Relaxed crystal structures

ZnVF6 (P-1), relaxed in r2SCAN+U:
{"group": "P-1", "cell": {"a": 5.01, "b": 5.016, "c": 5.332, "alpha": 62.78, "beta": 62.13, "gamma": 60.52}, "sites": [["Zn", "1a", 0, 0, 0], ["V", "1h", 0.5, 0.5, 0.5], ["F", "2i", 0.1365, 0.7385, 0.7426], ["F", "2i", 0.268, 0.6219, 0.2577], ["F", "2i", 0.3835, 0.1448, 0.7348]]}

NbVF6 (Fm-3m), relaxed in r2SCAN+U:
{"group": "Fm-3m", "cell": {"a": 8.072}, "sites": [["V", "4a", 0, 0, 0], ["Nb", "4b", 0.5, 0.5, 0.5], ["F", "24e", 0.2537, 0, 0]]}

Zr2V3F15 (P2/m), relaxed in r2SCAN+U:
{"group": "P2/m", "cell": {"a": 7.931, "b": 4.064, "c": 10.612, "beta": 90.86}, "sites": [["V", "1a", 0, 0, 0], ["Zr", "2m", 0.7412, 0, 0.314], ["V", "2m", 0.2389, 0, 0.31], ["F", "1b", 0, 0.5, 0], ["F", "2n", 0.7383, 0.5, 0.3131], ["F", "2n", 0.2413, 0.5, 0.3208], ["F", "2m", 0.9863, 0, 0.359], ["F", "2m", 0.4966, 0, 0.2715], ["F", "2m", 0.3049, 0, 0.502], ["F", "2m", 0.1727, 0, 0.1304], ["F", "2m", 0.8131, 0, 0.1347]]}
